Relaxed structures: amorphous Co56Al19W14Zr11

A learned potential made each cell by melting and quenching, and DFT then relaxed it at 0 K.

A cell of the glass, with its volume free (Al19Co55W14Zr11), relaxed in r2SCAN:
99
Lattice="10.9601 0 0 0 10.9601 0 0 0 10.9601" pbc="T T T"
Co 7.378 0.438 0.121
W 10.329 3.669 0.216
W 2.659 2.987 0.335
Co 3.528 0.336 0.447
Al 7.62 2.688 0.536
Al 0.77 7.371 0.486
Co 8.194 4.992 0.598
Co 9.16 9.841 0.727
Al 6.178 6.215 0.759
Al 10.042 1.097 0.878
Co 5.126 3.856 0.978
Co 1.25 5.001 1.029
Al 8.997 7.489 0.957
Zr 6.393 9.362 1.287
Co 1.519 0.577 1.566
Co 1.894 8.951 1.697
Co 4.401 7.641 1.775
W 5.606 1.319 1.887
Co 0.821 2.67 2.194
Co 9.119 3.044 2.309
Co 10.093 5.328 2.262
Al 8.173 0.464 2.388
Co 3.085 4.286 2.414
Co 3.311 1.893 2.469
Co 6.973 4.09 2.596
W 10.724 10.004 2.628
W 2.363 6.698 2.69
Co 10.929 7.451 2.907
Zr 3.721 10.038 2.927
Co 8.409 8.939 3.045
Co 5.044 5.769 3.052
Zr 7.842 6.427 3.299
Co 4.954 3.354 3.461
Co 10.199 1.405 3.586
Co 5.942 8.24 3.628
Al 1.013 4.532 3.699
Co 6.454 10.591 3.788
Co 1.698 0.686 3.884
Co 4.602 1.012 4.337
Al 7.049 2.08 4.262
Co 3.746 7.714 4.307
Co 1.597 9.172 4.289
Co 2.722 2.784 4.54
Al 8.946 3.96 4.563
Co 8.718 10.768 4.638
Co 10.37 5.834 4.86
Co 6.414 4.641 5.038
W 3.542 5.064 5.004
Co 1.559 6.765 5.044
Zr 10.178 8.454 5.188
Co 4.864 9.694 5.343
Co 0.074 10.855 5.514
Al 7.304 9.073 5.644
Co 5.015 2.688 5.702
Co 9.011 1.802 5.794
Zr 0.43 2.418 5.847
Al 8.378 6.364 6
Zr 5.411 6.974 6.001
Co 1.161 4.793 6.203
Zr 2.842 0.292 6.266
Co 6.68 0.577 6.282
W 2.681 8.352 6.559
W 7.411 3.106 6.897
Co 9.697 4.273 6.936
Al 2.929 3.133 7.04
Al 5.128 4.476 7.173
W 9.055 10.698 7.199
Co 8.855 8.364 7.487
Co 7.281 5.382 7.645
W 2.963 5.952 7.602
W 5.358 9.908 7.638
Zr 10.725 6.594 7.741
Al 0.474 9.48 7.715
Al 5.135 1.869 7.915
Co 6.661 7.891 7.919
Co 0.863 0.914 8.049
Al 9.825 2.241 8.39
Co 4.095 7.984 8.558
Co 2.836 10.01 8.634
Al 7.35 1.173 8.863
Co 5.367 6.053 8.915
Zr 1.092 4.161 8.981
W 2.96 1.353 9.231
Co 8.946 4.318 9.19
Co 1.714 7.743 9.153
Co 3.914 3.855 9.331
Co 9.547 0.143 9.527
W 6.45 4.04 9.557
Al 7.997 6.612 9.59
W 7.71 9.455 9.597
Co 9.936 8.343 9.735
Co 5.293 10.628 9.867
Co 5.796 8.015 10.183
Co 0.659 1.847 10.301
Co 5.339 1.982 10.428
Co 10.298 5.973 10.366
Zr 0.837 10.119 10.5
Zr 3.372 6.035 10.741
Al 3.609 8.962 10.812

A cell of the glass, with its volume free (Al19Co57W14Zr11), relaxed in r2SCAN:
101
Lattice="11.0171 0 0 0 11.0171 0 0 0 11.0171" pbc="T T T"
W 4.633 1.251 0.035
Co 8.261 7.009 0.028
W 9.047 9.626 0.041
Co 0.996 2.45 0.179
Co 6.887 2.409 0.616
Al 6.37 8.496 0.563
W 1.676 6.997 0.692
Co 8.79 0.93 0.831
Co 3.063 3.01 1.035
W 9.833 3.19 0.972
Co 0.055 0.225 1.149
Al 7.513 4.812 1.068
Co 4.642 10.196 1.318
Co 5.715 6.361 1.415
Al 2.141 9.556 1.411
Co 1.151 4.469 1.535
W 10.052 5.831 1.485
Co 3.463 5.376 1.561
Co 2.642 0.806 1.694
Co 3.923 7.869 1.657
W 10.817 8.413 1.742
Al 8.221 8.053 2.243
Zr 6.957 10.811 2.263
Co 0.932 2.15 2.605
Al 5.535 4.193 2.576
Al 4.66 1.768 2.652
Co 7.467 2.435 2.832
Co 9.563 10.269 2.909
Co 9.716 1.653 3.016
Co 8.571 4.362 3.172
Co 5.922 8.419 3.17
Al 2.672 3.756 3.345
Al 1.209 6.298 3.298
Co 7.07 6.193 3.358
Co 0.902 10.708 3.351
Co 2.243 8.373 3.679
Zr 3.89 10.23 3.655
W 10.817 4.124 3.815
Zr 4.228 6.369 3.833
Co 9.589 6.746 3.751
Co 2.771 1.42 4.357
Co 6.084 1.523 4.471
Al 0.016 8.5 4.508
Co 8.478 8.837 4.524
Co 6.427 4.092 4.747
Al 8.54 0.416 4.863
Al 6.309 10.119 5.041
Co 8.648 2.771 5.136
Zr 0.288 1.554 5.346
Co 1.959 4.87 5.31
W 4.295 3.116 5.458
Zr 8.634 5.297 5.609
Al 1.87 10.116 5.647
Co 0.051 6.249 5.708
Co 4.282 8.571 5.706
Zr 6.533 7.407 5.849
W 2.235 7.289 5.891
Co 10.258 10.089 6.032
Co 4.403 0.35 6.073
Co 10.961 3.894 6.296
Co 4.04 5.645 6.372
Al 9.353 7.809 6.844
Co 7.974 9.899 6.842
Zr 6.69 1.449 6.871
Al 6.172 4.686 7.046
Co 2.479 3.7 7.247
W 2.654 1.285 7.27
Co 0.663 8.491 7.347
Co 9.52 0.969 7.37
Al 8.74 3.317 7.566
Al 5.554 9.801 7.58
Co 1.374 5.632 7.754
Co 2.954 9.599 7.76
Co 0.668 10.918 7.774
Co 4.744 2.776 7.858
Co 10.167 5.39 7.911
Al 4.641 7.328 8.031
Co 7.846 6.26 8.122
Co 9.799 9.663 8.487
Co 4.263 4.913 8.619
Zr 0.303 2.851 8.739
Co 4.363 0.499 8.76
Co 8.031 0.066 9.004
W 7.477 8.538 8.96
Co 6.773 3.875 9.144
Al 2.165 7.461 9.065
Co 6.381 1.707 9.438
Co 3.061 2.575 9.505
Zr 10.326 7.34 9.632
Co 10.317 0.522 9.841
Co 8.67 2.242 9.786
W 8.893 4.724 9.89
Al 6.283 6.176 9.918
Zr 1.964 0.369 10.04
Zr 4.117 9.197 10.12
W 2.451 4.735 10.28
Co 0.196 5.009 10.35
Co 0.719 9.273 10.258
Co 4.036 6.606 10.512
Co 6.432 10.616 10.503
W 5.005 4.053 10.937

A cell of the glass, with its volume free (Al19Co55W14Zr11), relaxed in r2SCAN:
99
Lattice="10.9738 0 0 0 10.9738 0 0 0 10.9738" pbc="T T T"
W 9.071 0.839 0.067
Co 2.07 10.681 0.088
Co 3.091 3.856 0.405
Al 9.62 7.259 0.388
Co 4.381 7.739 0.442
Co 0.646 5.864 0.464
Al 6.783 10.701 0.635
Al 5.385 4.837 0.746
Co 7.729 5.619 0.82
W 6.895 7.911 0.752
Al 7.437 2.982 1.178
W 0.836 3.615 1.348
Co 8.962 9.406 1.329
Co 2.254 1.712 1.463
Co 4.885 9.752 1.498
Zr 4.789 1.81 1.65
Co 2.543 8.865 1.918
Zr 0.325 0.127 1.954
Zr 2.952 6.082 1.956
Co 9.508 2.514 2.18
W 9.82 5.158 2.219
Al 0.34 7.876 2.273
Co 5.822 6.461 2.428
Co 8.336 0.394 2.473
Co 3.231 10.866 2.647
Co 8.436 7.165 2.74
Co 2.858 3.538 2.943
Co 6.999 9.021 3.042
Co 7.577 4.591 3.125
W 4.447 8.289 3.433
Co 0.474 2.767 3.495
Al 5.185 4.163 3.5
Co 9.54 9.459 3.486
Al 5.548 10.834 3.673
W 7.289 2.061 3.837
Co 2.128 7.878 4.121
W 2.124 1.264 4.228
Zr 0.869 5.219 4.174
Co 0.922 9.908 4.164
Al 10.142 0.88 4.346
Co 4.683 1.978 4.368
Co 9.426 3.393 4.544
Co 3.642 5.847 4.451
Co 10.727 7.717 4.599
Al 9.076 5.772 4.832
Co 7.867 10.626 4.828
Zr 6.248 6.566 4.898
Co 3.281 10.062 4.938
Co 8.316 8.24 5.023
Al 2.922 3.62 5.303
Co 5.873 9.214 5.428
W 7.017 3.781 5.66
Co 0.393 2.739 5.948
Co 3.776 7.818 5.889
Co 10.021 9.814 5.859
Co 1.594 6.589 6.055
W 6.003 0.909 6.224
Co 3.414 1.292 6.274
Co 0.948 0.459 6.378
Al 1.447 9.004 6.445
Zr 8.8 1.515 6.625
Co 4.826 3.299 6.708
Co 7.88 6.519 6.747
W 10.098 7.457 6.927
Co 0.92 4.699 7.201
W 7.751 9.386 7.165
Zr 3.731 5.634 7.365
Zr 4.1 10.007 7.431
Al 5.717 7.636 7.521
Zr 9.241 4.408 7.614
Al 2.6 2.904 7.773
Co 6.301 5.086 7.814
Al 6.744 2.729 8.087
Co 0.15 2.371 8.26
Al 1.437 6.891 8.426
Co 4.615 1.44 8.45
Zr 10.206 10.61 8.455
Al 1.963 0.623 8.673
W 6.943 0.166 8.855
Co 1.65 9.33 8.864
Co 3.693 7.898 9.08
Co 8.749 2.142 9.203
Zr 7.961 6.853 9.162
Co 10.395 8.109 9.213
Co 10.461 5.824 9.332
Al 4.672 3.781 9.39
Al 1.283 4.165 9.638
Co 6.004 8.879 9.593
Co 5.463 6.302 9.738
Co 7.167 4.2 9.994
Co 8.399 9.372 10.032
Co 3.158 5.807 10.168
Co 3.251 1.824 10.296
W 4.34 10.511 10.252
Co 6.127 1.957 10.36
Co 0.38 1.684 10.546
Al 9.597 3.877 10.683
W 1.816 7.992 10.83
Co 10.843 9.749 10.84

A cell of the glass, with its volume free (Al19Co57W14Zr11), relaxed in r2SCAN:
101
Lattice="11.0265 0 0 0 11.0265 0 0 0 11.0265" pbc="T T T"
Al 2.014 9.632 0.005
Co 2.854 0.86 0.072
W 1.605 7.001 0.125
Co 6.738 10.214 0.065
Zr 10.011 0.144 0.249
Co 8.998 4.83 0.259
Al 6.548 5.783 0.653
W 4.154 6.949 0.687
Co 5.222 0.823 0.832
Co 2.572 4.775 0.949
Co 4.345 9.407 0.87
Al 6.416 3.013 1.02
Co 8.844 2.627 1.066
W 10.796 8.501 1.28
Al 3.712 2.713 1.387
Co 1.149 0.098 1.641
Co 8.654 6.921 1.583
Al 7.591 0.699 1.711
Zr 0.758 2.748 1.69
Al 6.563 8.295 1.678
Al 10.77 5.609 1.784
Co 8.61 9.646 1.876
Co 7.816 4.612 2.28
Co 3.248 0.59 2.52
W 5.037 4.683 2.692
Al 2.365 8.995 2.668
Zr 2.424 5.997 2.977
Co 9.763 1.084 3.06
Co 4.534 7.715 3.11
Zr 5.436 10.437 3.137
Co 5.16 2.105 3.152
Co 10.795 10.031 3.151
Co 7.43 2.395 3.302
Al 9.565 3.513 3.325
Co 6.748 6.472 3.327
Co 0.268 7.401 3.388
Co 2.698 3.131 3.637
Co 9.183 5.844 3.924
Zr 8.895 8.382 3.94
Al 1.395 0.633 4.027
Co 0.413 4.762 4.036
Co 7.891 10.93 4.347
Co 6.287 8.437 4.596
W 7.108 4.397 4.801
Co 4.654 6.049 4.84
Co 3.401 9.678 4.886
Co 2.632 7.467 5.028
Co 0.91 9.131 4.96
W 3.908 1.067 5.109
Co 4.646 3.571 5.063
W 0.244 2.68 5.242
Co 6.264 1.705 5.26
Co 10.183 10.921 5.342
W 8.733 2.086 5.428
Al 2.406 4.758 5.52
Co 7.626 6.776 5.689
Co 5.863 10.399 5.835
Co 9.573 4.497 5.95
Zr 0.128 6.69 5.925
Co 2.366 2.43 6.222
Co 1.56 10.95 6.364
W 8.095 9.297 6.508
Co 5.823 5.522 6.775
Zr 4.873 8.048 6.798
Co 7.798 0.597 7.002
Co 10.68 9.173 7.054
Co 6.701 3.097 7.198
Al 2.012 8.558 7.224
Co 2.893 6.284 7.34
Co 3.773 10.329 7.263
Al 5.367 1.117 7.502
Co 7.947 5.201 7.502
Zr 4.079 3.89 7.724
Co 9.014 2.94 7.795
Zr 10.436 0.68 7.91
Zr 0.817 4.011 7.904
Co 7.049 7.54 7.985
Al 9.404 7.387 8.135
Co 6.295 9.964 8.232
W 2.706 1.389 8.293
Co 0.815 6.707 8.688
Co 8.664 9.831 8.78
Co 1.767 10.335 8.801
Co 9.768 5.121 8.871
Al 5.269 6.044 9.15
Co 3.264 8.156 9.411
Al 10.968 8.951 9.524
Zr 7.524 1.155 9.579
W 7.277 4.015 9.568
Co 2.852 5.605 9.592
W 4.427 10.626 9.671
Co 7.844 6.448 9.814
W 4.913 2.275 9.897
W 10.042 2.88 10.049
Al 5.855 8.331 10.015
Co 0.847 1.388 10.057
Al 2.396 3.25 10.183
Co 0.549 4.82 10.537
Co 10.165 6.789 10.555
Al 8.509 8.585 10.776
Co 4.709 4.44 10.862
